Relaxed point defects in Ta4Zr2Al7 (R-3m)

Each is one defect in a periodic cell, named by the atoms that it adds and removes. Nearby atoms may have rearranged, and its site needn't be the most stable one. Unless it was free, the lattice is the bulk crystal's, which may come from another functional.

One Zr vacancy (Al28Ta16Zr7), relaxed in r2SCAN:
51
Lattice="10.3908 0 0 -15.5862 8.9987 0 -25.9769 14.9978 9.425" pbc="T T T"
Al -15.586 8.999 0.01
Zr 0 3.005 0.543
Zr -12.984 7.496 0.543
Zr -7.798 7.496 0.543
Al -9.114 5.262 2.267
Al -6.5 5.284 2.257
Al -3.891 5.284 2.257
Al -1.277 5.262 2.267
Al -10.391 7.473 2.267
Al -5.195 7.488 2.268
Al -11.717 9.727 2.257
Al -9.065 9.727 2.257
Al -16.894 9.754 2.268
Al -14.278 9.754 2.268
Al -18.151 11.986 2.257
Al -13.021 11.986 2.257
Ta -20.782 11.998 3.391
Ta -12.985 7.497 3.487
Ta -7.796 7.497 3.487
Ta -15.586 12.002 3.487
Ta -15.586 8.999 4.694
Ta -10.391 8.998 4.661
Ta -18.189 10.502 4.724
Ta -12.983 10.502 4.724
Ta -23.38 13.498 4.661
Ta -18.184 13.498 4.661
Ta -20.782 14.991 4.724
Ta -25.977 14.998 4.775
Ta -20.782 11.998 5.888
Ta -15.586 11.982 5.988
Ta -28.589 16.506 5.988
Ta -23.365 16.506 5.988
Al -20.782 16.5 7.132
Al -32.469 18.746 7.132
Al -29.875 18.746 7.132
Al -18.188 12.014 7.153
Al -12.984 12.014 7.153
Al -24.661 14.238 7.183
Al -22.092 14.236 7.153
Al -19.471 14.236 7.153
Al -16.902 14.238 7.183
Al -25.977 16.518 7.183
Al -27.26 18.743 7.153
Al -24.694 18.743 7.153
Zr -36.368 20.997 8.849
Zr -28.671 16.553 8.92
Zr -23.283 16.553 8.92
Zr -31.172 20.885 8.92
Al -33.811 19.521 9.421
Al -28.534 19.521 9.421
Al -36.368 23.949 9.421

One Ta vacancy (Al28Ta15Zr8, net moment 1.2 μB), relaxed in r2SCAN:
51
Lattice="10.3908 0 0 -15.5862 8.9987 0 -25.9769 14.9978 9.425" pbc="T T T"
Al -7.799 4.503 0.008
Al -2.591 4.503 0.008
Al -15.586 8.999 0.007
Al -10.391 8.991 0.008
Zr 0 3.002 0.543
Zr -12.986 7.497 0.543
Zr -7.796 7.497 0.543
Zr -5.195 3 0.668
Al -9.105 5.257 2.248
Al -1.285 5.257 2.248
Al -10.391 7.483 2.248
Al -6.483 5.262 2.282
Al -3.908 5.262 2.282
Al -5.195 7.48 2.254
Al -16.901 9.758 2.254
Al -14.271 9.758 2.254
Al -11.706 9.752 2.282
Al -9.075 9.752 2.282
Al -18.178 11.982 2.282
Al -12.994 11.982 2.282
Ta -12.987 7.498 3.464
Ta -7.795 7.498 3.464
Ta -15.586 12 3.464
Ta -15.586 8.999 4.692
Ta -10.391 8.955 4.708
Ta -23.417 13.52 4.708
Ta -18.146 13.52 4.708
Ta -25.977 14.998 4.727
Ta -18.146 10.476 4.756
Ta -13.027 10.476 4.756
Ta -20.782 15.042 4.756
Ta -20.782 11.998 5.634
Ta -15.586 11.994 5.962
Ta -28.578 16.5 5.962
Ta -23.376 16.5 5.962
Al -18.212 12.011 7.134
Al -12.96 12.011 7.134
Al -22.077 14.217 7.134
Al -19.486 14.217 7.134
Al -27.251 18.765 7.134
Al -24.703 18.765 7.134
Al -24.658 14.236 7.183
Al -16.906 14.236 7.183
Al -25.977 16.521 7.183
Al -20.782 16.512 7.193
Al -32.459 18.74 7.193
Al -29.886 18.74 7.193
Zr -36.368 20.997 8.81
Zr -28.594 16.509 8.911
Zr -23.36 16.509 8.911
Zr -31.172 20.975 8.911

One Al vacancy (Al27Ta16Zr8, net moment 3.6 μB), relaxed in r2SCAN:
51
Lattice="10.3908 0 0 -15.5862 8.9987 0 -25.9769 14.9978 9.425" pbc="T T T"
Al 5.195 0 0
Al -7.793 4.499 0
Al -2.598 4.499 0
Zr -5.195 3 0.547
Zr 0 3.037 0.553
Zr -12.956 7.48 0.553
Zr -7.825 7.48 0.553
Al -5.195 7.497 2.164
Al -16.887 9.75 2.164
Al -14.286 9.75 2.164
Al -9.104 5.256 2.282
Al -6.481 5.263 2.272
Al -3.91 5.263 2.272
Al -1.286 5.256 2.282
Al -10.391 7.484 2.282
Al -11.708 9.753 2.272
Al -9.073 9.753 2.272
Al -18.178 11.98 2.272
Al -12.994 11.98 2.272
Ta -13.011 7.512 3.464
Ta -7.77 7.512 3.464
Ta -20.782 11.998 3.47
Ta -15.586 11.972 3.464
Ta -15.586 8.999 4.636
Ta -10.391 8.989 4.712
Ta -18.176 10.494 4.713
Ta -12.997 10.494 4.713
Ta -23.388 13.503 4.712
Ta -18.176 13.503 4.712
Ta -20.782 15.007 4.713
Ta -25.977 14.998 4.789
Ta -20.782 11.998 5.955
Ta -15.586 12.025 5.961
Ta -28.552 16.484 5.961
Ta -23.402 16.484 5.961
Al -20.782 16.512 7.143
Al -32.459 18.74 7.143
Al -29.886 18.74 7.143
Al -18.178 12.016 7.153
Al -12.994 12.016 7.153
Al -22.099 14.243 7.153
Al -19.464 14.243 7.153
Al -27.263 18.733 7.153
Al -24.691 18.733 7.153
Al -24.676 14.247 7.261
Al -16.887 14.247 7.261
Al -25.977 16.499 7.261
Zr -28.607 16.516 8.872
Zr -23.347 16.516 8.872
Zr -36.368 20.997 8.878
Zr -31.172 20.96 8.872
